Relaxed point defects in Cu2MgGeSe4 (I-4)

Each is one defect in a periodic cell, named by the atoms that it adds and removes. Nearby atoms may have rearranged, and its site needn't be the most stable one. Unless it was free, the lattice is the bulk crystal's, which may come from another functional.

One interstitial H atom (Cu12Ge6HMg6Se24, charge +1), loosely relaxed in r2SCAN:
49
Lattice="2.8232 -8.4696 -5.6797 2.8232 8.4696 -5.6797 8.4696 -2.8232 5.6797" pbc="T T T"
Cu 5.662 -2.836 -8.527
Mg 8.563 -0.075 -8.403
Cu 5.282 3.129 -8.136
Se 4.33 -4.183 -7.064
Se 6.98 -1.494 -7.031
Se 4.273 1.362 -7.018
Ge 5.785 -5.569 -5.775
Cu 2.892 -2.796 -5.681
Cu 8.503 -2.827 -5.671
Ge 11.322 -0.023 -5.658
Cu 2.853 2.832 -5.686
Ge 5.698 -0.012 -5.643
Se 4.351 -7.161 -4.491
Se 7.17 -4.318 -4.28
Se 12.784 -4.331 -4.313
Se 4.225 -1.343 -4.289
Se 9.844 -1.339 -4.3
Se 7.168 1.324 -4.304
Se 4.203 4.313 -4.313
H 3.608 -6.106 -3.641
Mg 11.274 -2.885 -2.867
Cu 2.863 0.005 -2.856
Mg 5.705 2.832 -2.87
Cu 8.521 -5.667 -2.837
Mg 5.686 -2.824 -2.828
Cu 8.503 -0.007 -2.819
Se 9.808 -9.931 -1.384
Se 1.538 -1.357 -1.388
Se 7.178 -1.373 -1.367
Se 4.215 1.351 -1.401
Se 9.831 1.362 -1.378
Se 7.162 4.286 -1.371
Se 7.194 -7.004 -1.346
Se 4.198 -4.262 -1.306
Se 9.819 -4.314 -1.347
Cu 11.242 5.579 -0.078
Cu 5.702 -5.659 0.024
Ge 2.842 -2.789 0.04
Ge 8.508 -2.823 0.011
Cu 5.709 0.01 -0.009
Ge 8.498 2.819 -0.015
Se 9.99 -7.118 1.359
Se 7.033 -4.144 1.376
Se 4.334 -1.462 1.368
Se 9.979 -1.489 1.37
Se 7.044 1.488 1.363
Mg 8.493 -5.636 2.833
Cu 5.657 -2.83 2.835
Mg 8.495 -0.019 2.819

One interstitial H atom (Cu12Ge6HMg6Se24, charge -1), loosely relaxed in r2SCAN:
49
Lattice="2.8232 -8.4696 -5.6797 2.8232 8.4696 -5.6797 8.4696 -2.8232 5.6797" pbc="T T T"
Cu 5.721 -2.695 -8.655
Mg 8.494 -0.044 -8.489
Cu 5.708 2.714 -8.505
Se 3.892 -3.735 -7.424
Se 7.015 -1.527 -7.017
Se 4.324 1.407 -7.03
Ge 5.56 -5.532 -5.815
Ge 5.669 -0.056 -5.669
Cu 2.828 2.807 -5.679
Cu 8.496 -2.9 -5.621
Se 12.808 -4.213 -4.471
Se 4.271 -7.046 -4.266
Se 7.167 -4.384 -4.267
Se 4.221 -1.368 -4.263
Se 9.864 -1.372 -4.307
Se 7.142 1.302 -4.322
Se 4.199 4.284 -4.31
Mg 5.712 -2.91 -2.862
Mg 11.335 -2.882 -2.853
Cu 8.545 -5.687 -2.823
Cu 2.861 0.007 -2.825
Cu 8.495 -0.035 -2.85
Mg 5.645 2.748 -2.831
H 11.409 -5.728 -2.602
Se 9.833 -9.918 -1.401
Se 7.183 -7.029 -1.361
Se 4.166 -4.32 -1.371
Se 1.531 -1.39 -1.394
Se 7.129 -1.374 -1.388
Se 4.192 1.322 -1.361
Se 9.815 1.344 -1.388
Se 7.14 4.271 -1.411
Se 9.785 -4.25 -1.326
Cu 5.601 -0.083 -0.061
Cu 0.118 0.09 -0.064
Ge 8.506 -8.487 0.014
Cu 5.669 -5.666 -0.008
Ge 2.85 -2.846 0.001
Ge 8.455 -2.793 -0.002
Ge 8.477 2.829 -0.032
Cu 11.203 -5.581 0.174
Se 6.932 1.47 1.235
Se 9.977 -7.198 1.431
Se 7.025 -4.177 1.367
Se 4.315 -1.522 1.383
Se 9.947 -1.501 1.389
Mg 8.392 0.013 2.722
Mg 8.5 -5.667 2.832
Cu 5.682 -2.844 2.846

One interstitial H atom (Cu12Ge6HMg6Se24, atomic moments summing to 0.7 μB), loosely relaxed in r2SCAN:
49
Lattice="2.8232 -8.4696 -5.6797 2.8232 8.4696 -5.6797 8.4696 -2.8232 5.6797" pbc="T T T"
Cu 5.663 -2.806 -8.569
Mg 8.553 -0.087 -8.381
Cu 5.277 3.13 -8.132
Se 4.271 -4.097 -7.133
Se 6.986 -1.514 -7.019
Se 4.271 1.364 -7.012
Ge 5.754 -5.554 -5.748
Cu 2.893 -2.79 -5.68
Cu 8.533 -2.816 -5.67
Cu 2.834 2.822 -5.683
Ge 5.698 -0.027 -5.641
Se 4.268 -7.304 -4.401
Se 12.764 -4.32 -4.346
Se 4.224 -1.356 -4.29
Se 9.863 -1.332 -4.296
Se 7.181 1.33 -4.325
Se 4.195 4.302 -4.313
Se 7.238 -4.234 -4.227
H 3.588 -6.176 -3.618
Mg 11.279 -2.894 -2.862
Cu 2.881 0.018 -2.861
Mg 5.703 2.81 -2.87
Cu 8.546 -5.647 -2.838
Mg 5.713 -2.81 -2.823
Cu 8.497 -0.012 -2.832
Se 9.815 -9.919 -1.392
Se 7.207 -6.997 -1.358
Se 1.542 -1.361 -1.406
Se 4.273 1.321 -1.425
Se 9.826 1.361 -1.382
Se 7.165 4.283 -1.383
Se 4.21 -4.264 -1.319
Se 9.84 -4.311 -1.325
Se 7.171 -1.347 -1.346
Cu 11.229 5.551 -0.113
Ge 8.512 -8.479 0.025
Cu 5.713 -5.656 0.009
Ge 2.841 -2.795 0.039
Ge 8.515 -2.812 0
Cu 5.681 -0.009 0
Ge 8.48 2.81 -0.01
Se 7.016 1.481 1.347
Se 9.999 -7.101 1.367
Se 7.036 -4.145 1.371
Se 4.332 -1.468 1.384
Se 9.97 -1.485 1.39
Mg 8.489 -5.634 2.832
Cu 5.67 -2.828 2.83
Mg 8.493 0.023 2.82
